Relaxed point defects in Lu3Ga5O12 (Ia-3d)

Each is one defect in a periodic cell, named by the atoms that it adds and removes. Nearby atoms may have rearranged, and its site needn't be the most stable one. Unless it was free, the lattice is the bulk crystal's, which may come from another functional.

Re in place of one Lu atom (Ga20Lu11O48Re, charge +4), loosely relaxed in r2SCAN:
80
Lattice="6.0858 6.0858 -6.0858 6.0858 6.0858 6.0858 6.0858 -6.0858 -6.0858" pbc="T T T"
O 12.078 0.444 -10.26
Ga 10.634 0.005 -9.138
Ga 9.141 3.036 -9.104
O 13.298 2.062 -8.834
O 9.48 1.209 -8.421
Ga 12.139 2.978 -7.603
O 8.449 3.395 -7.267
O 7.893 -0.327 -6.772
O 6.774 -4.286 -6.372
O 11.483 1.797 -6.381
O 12.853 4.22 -6.44
Ga 9.108 -1.519 -6.065
Lu 9.098 1.515 -6.072
Lu 15.188 4.573 -6.104
Ga 12.16 6.058 -6.084
Ga 12.147 0.005 -6.035
Ga 9.163 4.555 -6.022
O 6.765 1.865 -5.731
O 10.335 -0.328 -5.389
O 13.98 6.411 -5.405
O 8.016 5.797 -5.111
O 14.536 2.687 -4.911
O 8.447 -2.771 -4.847
O 9.822 3.332 -4.845
Lu 6.087 -2.946 -4.608
Lu 12.201 3.027 -4.561
Ga 6.053 3.112 -4.574
O 6.394 -0.707 -4.28
O 12.544 0.682 -4.271
O 11.822 5.379 -4.256
O 15.57 4.878 -3.758
O 8.759 1.225 -3.727
O 9.223 7.212 -3.463
O 4.92 2.361 -3.352
O 13.407 8.444 -3.372
O 7.193 4.047 -3.325
Ga 9.155 2.991 -3.052
Ga 9.138 -2.995 -3.036
Lu 4.566 -0.005 -3.044
Ga 7.574 -0.002 -3.046
Lu 10.652 -0.003 -3.042
Re 7.61 6.072 -3.049
Ga 10.67 6.084 -3.046
Lu 13.696 6.086 -3.045
O 4.917 -2.365 -2.741
O 10.967 2.346 -2.718
O 13.411 3.729 -2.723
O 9.234 4.948 -2.627
O 8.76 -1.224 -2.361
O 2.739 1.235 -2.349
O 5.987 5.677 -1.913
O 6.394 0.699 -1.81
O 11.82 6.793 -1.834
Lu 6.083 2.927 -1.482
Ga 12.196 3.023 -1.53
Lu 12.202 9.144 -1.529
O 8.446 2.764 -1.248
O 3.795 3.431 -1.227
O 9.82 8.833 -1.246
O 8.022 6.369 -1.015
O 4.213 -0.309 -0.687
O 10.344 0.326 -0.698
O 11.422 4.262 -0.388
Lu 3.044 1.559 -0.118
Ga 9.165 7.611 -0.067
Ga 9.111 1.514 -0.028
Ga 12.161 6.109 -0.006
Lu 9.136 4.517 0.111
O 6.769 4.288 0.271
O 11.483 10.377 0.292
O 5.336 1.822 0.384
O 10.296 6.388 0.68
O 9.879 2.653 1.218
Ga 6.105 3.067 1.524
O 8.823 4.848 2.338
O 4.874 3.734 2.715
Ga 7.643 6.084 3.039
Ga 9.145 9.135 3.012
O 6.457 5.402 4.263
Ga 6.079 6.078 6.036

Re in place of one Lu atom (Ga20Lu11O48Re), relaxed in r2SCAN:
80
Lattice="6.0858 6.0858 -6.0858 6.0858 6.0858 6.0858 6.0858 -6.0858 -6.0858" pbc="T T T"
Ga 12.161 0.008 -12.144
O 11.903 0.754 -10.275
Ga 10.676 -0.001 -9.132
Ga 9.151 3.038 -9.117
O 13.45 2.264 -8.785
O 9.462 1.203 -8.424
Ga 12.204 2.986 -7.616
O 8.439 3.375 -7.282
O 7.905 -0.32 -6.783
O 6.789 -4.256 -6.416
O 11.459 1.814 -6.415
O 12.863 4.236 -6.42
Ga 9.118 -1.522 -6.099
Lu 9.124 1.524 -6.083
Lu 15.209 4.56 -6.095
Ga 12.152 6.071 -6.085
Ga 9.098 4.571 -6.032
O 6.778 1.848 -5.756
O 10.343 -0.332 -5.408
O 13.99 6.403 -5.393
O 7.853 5.738 -5.308
O 8.429 -2.716 -4.875
O 14.525 2.709 -4.894
O 9.842 3.369 -4.86
Lu 6.111 -3.049 -4.562
Lu 12.177 3.035 -4.571
Ga 6.118 3.1 -4.562
O 6.402 -0.682 -4.267
O 12.5 0.685 -4.267
O 11.841 5.378 -4.25
O 15.547 4.881 -3.753
O 9.4 7.228 -3.8
O 8.804 1.219 -3.735
O 4.914 2.364 -3.371
O 7.364 3.822 -3.392
O 13.399 8.434 -3.364
Ga 3.065 3.046 -3.06
Ga 9.141 9.098 -3.054
Lu 4.566 -0.002 -3.045
Ga 7.605 -0.001 -3.046
Lu 10.651 -0.001 -3.044
Ga 9.141 3.072 -3.036
Re 7.608 6.086 -3.046
Ga 10.628 6.086 -3.046
Lu 13.695 6.087 -3.045
O 4.915 -2.365 -2.722
O 10.961 2.361 -2.715
O 13.399 3.737 -2.728
O 8.804 -1.22 -2.358
O 2.731 1.219 -2.365
O 9.402 4.941 -2.291
O 5.817 5.329 -1.903
O 6.401 0.68 -1.826
O 11.842 6.793 -1.842
Lu 6.111 3.046 -1.53
Ga 12.185 3.052 -1.525
Lu 12.179 9.134 -1.523
O 8.428 2.714 -1.215
O 3.746 3.368 -1.216
O 9.844 8.802 -1.231
O 7.854 6.432 -0.784
O 4.218 -0.325 -0.681
O 10.342 0.33 -0.683
O 11.473 4.255 -0.33
Ga 9.099 7.601 -0.06
Lu 3.02 1.514 0.002
Ga 9.117 1.52 0.008
Lu 9.107 4.567 -0.008
Ga 6.076 6.076 -0.034
Ga 12.152 6.099 -0.008
O 5.386 1.829 0.324
O 6.789 4.255 0.325
O 11.459 10.355 0.322
O 10.302 6.409 0.675
O 9.831 2.715 1.211
Ga 6.1 3.032 1.52
O 8.816 4.865 2.358
O 4.874 3.724 2.708
Ga 7.613 6.084 3.04
O 6.414 5.399 4.26

Re in place of one Lu atom (Ga20Lu11O48Re, charge +1, atomic moments summing to 1 μB), relaxed in r2SCAN:
80
Lattice="6.0858 6.0858 -6.0858 6.0858 6.0858 6.0858 6.0858 -6.0858 -6.0858" pbc="T T T"
O 11.956 0.679 -10.253
Ga 10.654 -0.001 -9.132
Ga 9.146 3.04 -9.119
O 13.417 2.208 -8.785
O 9.461 1.206 -8.424
Ga 12.189 2.987 -7.61
O 8.441 3.38 -7.282
O 7.903 -0.323 -6.778
O 6.786 -4.268 -6.401
O 11.465 1.808 -6.408
O 12.862 4.235 -6.426
Ga 9.116 -1.522 -6.084
Lu 9.12 1.522 -6.082
Lu 15.206 4.562 -6.096
Ga 6.086 6.084 -6.073
Ga 12.157 6.071 -6.087
Ga 9.113 4.563 -6.034
O 6.777 1.849 -5.751
O 10.347 -0.331 -5.408
O 13.989 6.407 -5.4
O 7.885 5.737 -5.252
O 8.431 -2.731 -4.864
O 14.526 2.704 -4.895
O 9.837 3.362 -4.855
Lu 6.099 -3.033 -4.57
Lu 12.182 3.035 -4.569
Ga 6.104 3.097 -4.568
O 6.398 -0.695 -4.268
O 12.513 0.684 -4.269
O 11.843 5.378 -4.253
O 15.547 4.878 -3.753
O 8.791 1.222 -3.732
O 9.347 7.207 -3.726
O 4.914 2.367 -3.366
O 7.332 3.877 -3.392
O 13.399 8.439 -3.369
Ga 3.061 3.044 -3.059
Lu 4.566 -0.001 -3.046
Ga 7.596 -0.001 -3.046
Lu 10.651 -0.001 -3.045
Ga 9.131 3.057 -3.046
Re 7.609 6.085 -3.045
Ga 10.65 6.085 -3.047
Lu 13.695 6.086 -3.046
Ga 9.131 9.113 -3.045
O 4.914 -2.369 -2.725
O 10.956 2.362 -2.716
O 13.4 3.73 -2.724
O 8.791 -1.223 -2.36
O 2.733 1.221 -2.351
O 9.348 4.963 -2.366
O 5.871 5.405 -1.925
O 6.398 0.693 -1.824
O 11.843 6.792 -1.84
Lu 6.101 3.032 -1.521
Ga 12.187 3.037 -1.525
Lu 12.183 9.135 -1.523
O 8.432 2.73 -1.227
O 3.76 3.387 -1.216
O 9.837 8.808 -1.237
O 7.885 6.432 -0.838
O 4.217 -0.321 -0.678
O 10.348 0.329 -0.683
O 11.458 4.255 -0.348
Ga 9.113 7.607 -0.058
Lu 3.031 1.524 -0.013
Ga 9.116 1.52 -0.008
Lu 9.118 4.561 0.007
Ga 6.086 6.086 -0.018
Ga 12.157 6.099 -0.005
O 5.371 1.83 0.342
O 6.786 4.267 0.309
O 11.466 10.361 0.317
O 10.303 6.405 0.672
O 9.846 2.697 1.209
Ga 6.102 3.047 1.518
O 8.819 4.863 2.345
O 4.87 3.722 2.71
Ga 7.623 6.084 3.04
O 6.428 5.4 4.263

Re in place of one Lu atom (Ga20Lu11O48Re, charge +3, atomic moments summing to 1 μB), relaxed in r2SCAN:
80
Lattice="6.0858 6.0858 -6.0858 6.0858 6.0858 6.0858 6.0858 -6.0858 -6.0858" pbc="T T T"
O 12.053 0.485 -10.258
Ga 10.64 0 -9.133
Ga 9.142 3.038 -9.11
O 13.321 2.102 -8.814
O 9.477 1.208 -8.425
Ga 12.148 2.978 -7.601
O 8.448 3.391 -7.273
O 7.898 -0.328 -6.773
O 6.775 -4.281 -6.377
O 11.477 1.8 -6.382
O 12.853 4.226 -6.438
Ga 9.116 -1.519 -6.069
Ga 12.173 0.011 -6.059
Lu 9.111 1.515 -6.077
Lu 15.198 4.569 -6.101
Ga 12.16 6.063 -6.085
Ga 9.154 4.555 -6.026
O 6.768 1.857 -5.739
O 10.348 -0.329 -5.4
O 13.984 6.411 -5.405
O 7.983 5.767 -5.147
O 8.443 -2.756 -4.851
O 14.534 2.693 -4.904
O 9.826 3.336 -4.848
Lu 6.091 -2.971 -4.596
Lu 12.191 3.03 -4.563
Ga 6.063 3.106 -4.576
O 6.395 -0.708 -4.276
O 12.538 0.683 -4.269
O 11.826 5.379 -4.255
O 15.564 4.876 -3.752
O 8.765 1.222 -3.73
O 9.251 7.212 -3.532
O 4.915 2.362 -3.355
O 7.235 3.982 -3.362
O 13.404 8.443 -3.372
Ga 9.13 3.013 -3.058
Ga 9.13 -3.014 -3.034
Lu 4.565 -0.001 -3.046
Ga 7.579 -0.001 -3.046
Lu 10.652 -0.001 -3.045
Re 7.609 6.086 -3.046
Ga 10.663 6.086 -3.047
Lu 13.695 6.085 -3.045
O 4.914 -2.364 -2.736
O 10.956 2.354 -2.719
O 13.405 3.726 -2.72
O 9.25 4.96 -2.563
O 8.765 -1.224 -2.361
O 2.737 1.23 -2.339
O 5.969 5.604 -1.922
O 6.395 0.707 -1.816
O 11.826 6.79 -1.837
Lu 6.094 2.97 -1.497
Ga 12.188 3.023 -1.528
Lu 12.191 9.14 -1.528
O 8.444 2.754 -1.241
O 3.79 3.418 -1.223
O 9.826 8.834 -1.244
O 7.984 6.401 -0.942
O 4.217 -0.311 -0.685
O 10.348 0.327 -0.692
O 11.428 4.262 -0.379
Lu 3.039 1.548 -0.077
Ga 9.155 7.615 -0.065
Ga 9.115 1.517 -0.023
Ga 12.16 6.107 -0.007
Lu 9.125 4.536 0.072
O 6.774 4.28 0.285
O 11.477 10.37 0.292
O 5.342 1.823 0.372
O 10.303 6.395 0.68
O 9.875 2.665 1.217
Ga 6.102 3.062 1.522
O 8.822 4.854 2.333
O 4.869 3.73 2.712
Ga 7.639 6.085 3.04
Ga 9.143 9.132 3.018
O 6.453 5.401 4.263
Ga 6.087 6.073 6.053

Re in place of one Lu atom (Ga40Lu23O96Re, charge +2, atomic moments summing to 1.9 μB), relaxed in r2SCAN:
160
Lattice="0 0 -12.1715 0 12.1715 0 12.1715 0 0" pbc="T T T"
Ga 9.109 1.521 -12.159
Ga 3.045 4.567 -12.154
Ga 6.089 6.085 -12.169
Ga 6.064 12.167 -12.167
Ga 3.024 10.652 -12.11
O 5.346 1.816 -11.811
O 6.789 4.248 -11.845
O 0.705 7.945 -11.821
O 11.473 10.368 -11.847
O 7.895 0.321 -11.468
O 4.255 5.761 -11.451
O 10.354 6.412 -11.47
O 1.794 11.831 -11.284
O 8.453 8.81 -10.959
O 9.868 2.682 -10.945
O 2.353 3.346 -10.936
O 3.742 9.453 -10.932
Lu 0.018 3.083 -10.668
Lu 6.11 9.113 -10.652
Ga 6.106 3.031 -10.649
Ga 0.019 9.19 -10.648
O 0.338 5.382 -10.345
O 6.419 6.785 -10.332
O 5.741 11.463 -10.331
O 12.002 0.656 -10.228
O 3.213 1.099 -9.785
O 8.833 4.864 -9.817
O 2.708 7.319 -9.811
O 9.473 10.97 -9.837
O 7.319 2.339 -9.45
O 4.872 3.702 -9.456
O 1.249 10.015 -9.468
O 11.015 8.459 -9.444
Re 1.522 0 -9.129
Ga 4.563 0 -9.129
Lu 7.607 0 -9.129
Ga 10.652 0 -9.129
Ga 3.055 3.042 -9.128
Ga 9.151 3.038 -9.124
Ga 1.527 6.086 -9.129
Lu 4.578 6.086 -9.128
Ga 7.629 6.086 -9.129
Lu 10.665 6.086 -9.129
Ga 3.054 9.129 -9.129
Ga 9.151 9.133 -9.134
O 1.249 2.156 -8.789
O 11.016 3.712 -8.813
O 4.872 8.47 -8.802
O 7.319 9.833 -8.807
O 3.213 11.073 -8.473
O 9.474 1.202 -8.421
O 2.708 4.852 -8.446
O 8.833 7.307 -8.441
O 12.002 11.516 -8.031
O 5.741 0.708 -7.927
O 6.419 5.386 -7.925
O 0.338 6.789 -7.913
Ga 0.02 2.981 -7.61
Lu 6.11 3.058 -7.605
Lu 0.017 9.088 -7.59
Ga 6.106 9.141 -7.608
O 3.742 2.718 -7.326
O 8.453 3.362 -7.299
O 2.353 8.826 -7.321
O 9.868 9.49 -7.313
O 1.794 0.34 -6.972
O 10.354 5.759 -6.788
O 4.255 6.411 -6.806
O 7.895 11.85 -6.79
O 11.473 1.803 -6.411
O 0.705 4.227 -6.437
O 6.789 7.923 -6.413
O 5.346 10.356 -6.447
Ga 6.064 0.005 -6.09
Ga 12.16 0 -6.087
Ga 3.024 1.519 -6.147
Lu 9.105 1.523 -6.071
Lu 3.046 4.563 -6.085
Ga 9.14 4.565 -6.081
Ga 0.004 6.071 -6.087
Ga 6.089 6.086 -6.089
Ga 3.045 7.605 -6.103
Lu 9.138 7.608 -6.086
Ga 9.109 10.651 -6.098
Lu 3.025 10.633 -6.046
O 6.762 1.83 -5.767
O 5.381 4.258 -5.768
O 11.489 7.925 -5.763
O 0.689 10.363 -5.783
O 4.199 0.316 -5.417
O 7.923 5.768 -5.394
O 1.833 6.406 -5.404
O 10.342 11.845 -5.428
O 2.338 2.693 -4.902
O 9.833 3.36 -4.871
O 3.725 8.806 -4.882
O 8.426 9.456 -4.881
Ga 6.075 3.048 -4.564
Lu 12.168 3.043 -4.567
Lu 6.076 9.129 -4.565
Ga 12.169 9.146 -4.562
O 0.335 0.683 -4.277
O 11.854 5.383 -4.259
O 5.755 6.786 -4.26
O 6.381 11.484 -4.265
O 8.796 1.203 -3.742
O 3.361 4.87 -3.746
O 9.459 7.303 -3.743
O 2.705 10.956 -3.747
O 4.861 2.341 -3.37
O 7.291 3.735 -3.361
O 1.21 8.446 -3.363
O 10.959 9.849 -3.368
Ga 3.039 3.042 -3.057
Ga 1.516 0 -3.043
Lu 4.549 0 -3.043
Ga 7.586 0 -3.043
Lu 10.636 0 -3.043
Ga 9.125 3.04 -3.042
Lu 1.522 6.086 -3.043
Ga 4.561 6.086 -3.043
Lu 7.607 6.086 -3.043
Ga 10.654 6.086 -3.043
Ga 3.039 9.13 -3.029
Ga 9.125 9.132 -3.044
O 10.959 2.322 -2.718
O 1.21 3.725 -2.723
O 7.291 8.437 -2.725
O 4.861 9.831 -2.716
O 2.705 1.216 -2.34
O 9.459 4.868 -2.343
O 3.36 7.302 -2.34
O 8.796 10.968 -2.344
O 6.381 0.688 -1.821
O 5.755 5.386 -1.826
O 11.854 6.788 -1.827
O 0.336 11.489 -1.809
Lu 6.076 3.043 -1.52
Ga 12.17 3.026 -1.524
Ga 6.075 9.123 -1.522
Lu 12.168 9.128 -1.52
O 8.425 2.716 -1.206
O 3.725 3.366 -1.204
O 9.833 8.811 -1.215
O 2.338 9.479 -1.184
O 10.342 0.327 -0.659
O 1.833 5.766 -0.683
O 7.924 6.404 -0.692
O 4.199 11.856 -0.669
O 0.69 1.808 -0.304
O 11.49 4.247 -0.323
O 5.381 7.913 -0.318
O 6.762 10.341 -0.319
Ga 12.16 0 0.001
Lu 3.025 1.539 -0.04
Lu 9.139 4.563 0
Ga 0.004 6.1 0
Lu 3.046 7.609 -0.001
Ga 9.14 7.607 -0.006
Lu 9.105 10.648 -0.015

Re in place of one Lu atom (Ga20Lu11O48Re, charge +4), loosely relaxed in HSE06:
80
Lattice="6.0858 6.0858 -6.0858 6.0858 6.0858 6.0858 6.0858 -6.0858 -6.0858" pbc="T T T"
O 12.073 0.408 -10.267
Ga 10.638 0.007 -9.136
Ga 9.147 3.039 -9.099
O 13.252 1.996 -8.849
O 9.48 1.211 -8.43
Ga 12.133 2.946 -7.606
O 8.458 3.411 -7.25
O 7.883 -0.323 -6.763
O 12.845 4.204 -6.459
O 6.77 -4.293 -6.365
O 11.484 1.792 -6.368
Ga 9.088 -1.522 -6.071
Lu 9.085 1.523 -6.069
Lu 15.172 4.56 -6.11
Ga 12.156 6.051 -6.086
Ga 12.087 -0.012 -6.023
Ga 9.17 4.56 -5.994
O 6.756 1.881 -5.715
O 10.305 -0.336 -5.385
O 13.974 6.41 -5.419
O 8.055 5.801 -5.035
O 14.547 2.668 -4.926
O 8.448 -2.766 -4.84
O 9.817 3.321 -4.839
Lu 6.09 -2.951 -4.599
Lu 12.22 3.021 -4.573
Ga 6.041 3.136 -4.57
O 6.392 -0.694 -4.278
O 12.544 0.654 -4.28
O 11.822 5.382 -4.257
O 15.573 4.876 -3.75
O 8.759 1.233 -3.702
O 9.231 7.219 -3.455
O 13.415 8.456 -3.371
O 4.931 2.376 -3.349
O 7.138 4.143 -3.313
Ga 10.665 6.088 -3.052
Lu 4.566 -0.008 -3.041
Ga 7.574 -0.001 -3.046
Lu 10.652 -0.008 -3.042
Ga 9.219 2.975 -3.034
Re 7.609 6.077 -3.034
Lu 13.694 6.086 -3.047
O 4.924 -2.378 -2.736
O 11.001 2.338 -2.712
O 13.42 3.717 -2.723
O 9.244 4.935 -2.673
O 8.758 -1.233 -2.386
O 2.74 1.232 -2.352
O 5.974 5.716 -1.899
O 6.394 0.692 -1.811
O 11.816 6.788 -1.836
Lu 6.083 2.937 -1.482
Ga 12.215 3.025 -1.523
Lu 12.216 9.147 -1.525
O 8.451 2.769 -1.26
O 9.816 8.842 -1.256
O 3.779 3.426 -1.213
O 8.081 6.351 -1.099
O 4.207 -0.309 -0.67
O 10.318 0.331 -0.7
O 11.439 4.253 -0.387
Ga 12.116 0.009 -0.059
Lu 3.041 1.552 -0.094
Ga 9.176 7.61 -0.097
Ga 9.096 1.52 -0.026
Ga 12.153 6.113 -0.007
Lu 9.134 4.521 0.101
O 6.765 4.297 0.27
O 11.489 10.381 0.283
O 5.354 1.832 0.382
O 10.286 6.389 0.665
O 9.862 2.658 1.207
Ga 6.12 3.065 1.521
O 8.823 4.851 2.348
O 4.897 3.738 2.707
Ga 3.098 3.097 3.033
Ga 7.643 6.085 3.04
Ga 9.15 9.132 3.012
O 6.459 5.425 4.272

Re in place of one Lu atom (Ga20Lu11O48Re, charge +3, atomic moments summing to 1 μB), relaxed in HSE06:
80
Lattice="6.0858 6.0858 -6.0858 6.0858 6.0858 6.0858 6.0858 -6.0858 -6.0858" pbc="T T T"
O 12.062 0.461 -10.252
Ga 10.643 0 -9.132
Ga 9.145 3.039 -9.108
O 13.309 2.081 -8.816
O 9.481 1.206 -8.434
Ga 12.147 2.967 -7.602
O 8.458 3.397 -7.266
O 7.897 -0.327 -6.764
O 6.767 -4.283 -6.38
O 11.484 1.8 -6.379
O 12.845 4.219 -6.443
Ga 9.114 -1.518 -6.069
Ga 12.168 0.012 -6.055
Lu 9.108 1.518 -6.077
Lu 15.195 4.567 -6.102
Ga 12.158 6.061 -6.086
Ga 9.155 4.556 -6.015
O 6.759 1.864 -5.733
O 10.343 -0.33 -5.406
O 13.982 6.411 -5.414
O 7.994 5.768 -5.125
O 14.544 2.687 -4.911
O 8.451 -2.753 -4.849
O 9.819 3.333 -4.847
Lu 6.092 -2.972 -4.595
Lu 12.195 3.03 -4.565
Ga 6.062 3.116 -4.574
O 6.396 -0.701 -4.274
O 12.542 0.672 -4.269
O 11.822 5.388 -4.253
O 8.762 1.222 -3.719
O 15.567 4.878 -3.744
O 9.241 7.206 -3.508
O 4.919 2.372 -3.358
O 7.223 4.004 -3.361
O 13.405 8.452 -3.371
Ga 9.135 3.009 -3.059
Ga 9.136 -3.01 -3.033
Lu 4.565 -0.002 -3.046
Ga 7.577 -0.001 -3.046
Lu 10.653 -0.001 -3.045
Re 7.609 6.086 -3.045
Ga 10.66 6.086 -3.046
Lu 13.695 6.085 -3.045
O 4.919 -2.374 -2.733
O 10.96 2.36 -2.717
O 13.406 3.717 -2.72
O 9.241 4.966 -2.587
O 8.762 -1.224 -2.373
O 2.737 1.228 -2.346
O 5.977 5.627 -1.927
O 6.395 0.699 -1.818
O 11.822 6.782 -1.839
Lu 6.094 2.97 -1.497
Ga 12.189 3.023 -1.528
Lu 12.195 9.14 -1.526
O 8.451 2.751 -1.243
O 3.779 3.418 -1.218
O 9.819 8.837 -1.245
O 7.995 6.4 -0.963
O 4.212 -0.313 -0.674
O 10.343 0.328 -0.685
O 11.438 4.257 -0.379
Lu 3.037 1.547 -0.075
Ga 9.156 7.614 -0.077
Ga 9.114 1.517 -0.023
Ga 12.158 6.109 -0.006
Lu 9.124 4.536 0.07
O 6.767 4.282 0.287
O 11.485 10.37 0.289
O 5.352 1.827 0.373
O 10.298 6.397 0.669
O 9.864 2.665 1.212
Ga 6.104 3.062 1.522
O 8.822 4.856 2.34
O 4.874 3.724 2.711
Ga 7.641 6.085 3.04
Ga 9.145 9.131 3.016
O 6.456 5.412 4.264
Ga 6.081 6.073 6.049

Re in place of one Lu atom (Ga20Lu11O48Re, charge +2, atomic moments summing to 2 μB), loosely relaxed in HSE06:
80
Lattice="6.0858 6.0858 -6.0858 6.0858 6.0858 6.0858 6.0858 -6.0858 -6.0858" pbc="T T T"
O 12.017 0.644 -10.227
Ga 10.662 -0.001 -9.132
Ga 9.149 3.037 -9.11
O 13.413 2.148 -8.795
O 9.481 1.2 -8.43
Ga 12.184 2.973 -7.612
O 8.452 3.389 -7.269
O 7.899 -0.321 -6.77
O 6.776 -4.268 -6.398
O 11.482 1.797 -6.409
O 12.851 4.222 -6.436
Ga 9.113 -1.515 -6.083
Lu 9.116 1.522 -6.078
Lu 15.202 4.562 -6.1
Ga 12.155 6.063 -6.084
Ga 9.119 4.566 -6.02
O 6.766 1.861 -5.741
O 10.348 -0.331 -5.418
O 13.985 6.405 -5.408
O 7.89 5.748 -5.194
O 8.442 -2.733 -4.864
O 14.538 2.695 -4.907
O 9.821 3.362 -4.844
Lu 6.096 -3 -4.591
Lu 12.187 3.031 -4.571
Ga 6.098 3.112 -4.565
O 6.394 -0.688 -4.271
O 12.525 0.674 -4.269
O 11.823 5.385 -4.247
O 8.778 1.223 -3.722
O 15.566 4.884 -3.747
O 9.286 7.18 -3.691
O 4.928 2.382 -3.359
O 7.327 3.935 -3.382
O 13.403 8.447 -3.365
Lu 4.564 -0.002 -3.047
Ga 7.588 -0.001 -3.046
Lu 10.65 -0.001 -3.046
Ga 9.131 3.039 -3.044
Re 7.61 6.084 -3.047
Ga 10.641 6.086 -3.046
Lu 13.696 6.085 -3.046
O 4.928 -2.385 -2.732
O 10.956 2.372 -2.717
O 13.404 3.723 -2.726
O 8.778 -1.225 -2.369
O 2.737 1.225 -2.358
O 9.285 4.99 -2.402
O 5.934 5.442 -1.952
O 6.394 0.686 -1.821
O 11.823 6.785 -1.846
Lu 6.097 2.999 -1.5
Ga 12.19 3.036 -1.531
Lu 12.187 9.139 -1.521
O 8.442 2.733 -1.227
O 3.763 3.399 -1.216
O 9.821 8.807 -1.248
O 7.89 6.422 -0.896
O 4.204 -0.314 -0.663
O 10.349 0.33 -0.673
O 11.454 4.255 -0.36
Ga 9.119 7.604 -0.072
Lu 3.035 1.544 -0.046
Ga 9.113 1.514 -0.009
Lu 9.122 4.541 0.041
Ga 6.087 6.083 -0.001
Ga 12.154 6.107 -0.008
O 6.776 4.266 0.307
O 11.481 10.373 0.318
O 5.368 1.829 0.355
O 10.29 6.399 0.657
O 9.849 2.684 1.211
Ga 6.104 3.048 1.525
O 8.822 4.859 2.353
O 4.87 3.713 2.71
Ga 3.045 3.045 3.038
Ga 7.63 6.085 3.04
Ga 9.149 9.133 3.018
O 6.44 5.411 4.264
Ga 6.086 6.087 6.081

Re in place of one Lu atom (Ga20Lu11O48Re, charge +1, atomic moments summing to 1 μB), loosely relaxed in HSE06:
80
Lattice="6.0858 6.0858 -6.0858 6.0858 6.0858 6.0858 6.0858 -6.0858 -6.0858" pbc="T T T"
O 11.972 0.666 -10.245
Ga 10.663 -0.001 -9.132
Ga 9.147 3.039 -9.119
O 13.417 2.2 -8.787
O 9.467 1.202 -8.434
Ga 12.192 2.983 -7.612
O 8.449 3.382 -7.278
O 7.905 -0.322 -6.771
O 6.78 -4.268 -6.407
O 11.476 1.809 -6.408
O 12.853 4.232 -6.429
Ga 9.119 -1.52 -6.084
Lu 9.121 1.52 -6.082
Lu 15.206 4.564 -6.094
Ga 6.088 6.085 -6.073
Ga 12.156 6.072 -6.086
Ga 9.111 4.564 -6.029
O 6.768 1.852 -5.749
O 10.348 -0.33 -5.416
O 13.991 6.409 -5.408
O 7.886 5.739 -5.247
O 8.439 -2.724 -4.864
O 14.536 2.701 -4.899
O 9.828 3.361 -4.856
Lu 6.105 -3.042 -4.576
Lu 12.184 3.036 -4.567
Ga 6.106 3.101 -4.566
O 6.399 -0.689 -4.265
O 12.514 0.678 -4.268
O 11.836 5.388 -4.249
O 8.789 1.221 -3.726
O 15.554 4.882 -3.743
O 9.33 7.198 -3.712
O 4.919 2.377 -3.366
O 7.331 3.883 -3.39
O 13.398 8.446 -3.368
Ga 3.061 3.044 -3.058
Lu 4.565 0 -3.046
Ga 7.596 -0.001 -3.046
Lu 10.651 0 -3.046
Ga 9.13 3.058 -3.047
Re 7.609 6.084 -3.047
Ga 10.64 6.085 -3.046
Lu 13.694 6.084 -3.047
Ga 9.129 9.113 -3.045
O 4.919 -2.379 -2.726
O 10.956 2.37 -2.716
O 13.398 3.723 -2.723
O 8.789 -1.223 -2.365
O 2.732 1.218 -2.357
O 9.331 4.972 -2.379
O 5.887 5.419 -1.933
O 6.399 0.687 -1.826
O 11.836 6.782 -1.843
Lu 6.103 3.04 -1.516
Ga 12.184 3.038 -1.525
Lu 12.183 9.133 -1.525
O 8.438 2.724 -1.228
O 3.753 3.388 -1.214
O 9.827 8.808 -1.236
O 7.886 6.43 -0.846
O 4.213 -0.321 -0.668
O 10.348 0.329 -0.675
O 11.463 4.252 -0.347
Ga 9.111 7.604 -0.062
Lu 3.029 1.53 -0.005
Ga 9.119 1.52 -0.008
Lu 9.113 4.555 -0.001
Ga 6.088 6.085 -0.019
Ga 12.156 6.097 -0.005
O 5.378 1.832 0.342
O 6.779 4.266 0.316
O 11.475 10.36 0.317
O 10.298 6.404 0.663
O 9.84 2.698 1.208
Ga 6.098 3.046 1.52
O 8.818 4.865 2.352
O 4.87 3.715 2.712
Ga 7.621 6.085 3.04
O 6.429 5.406 4.262
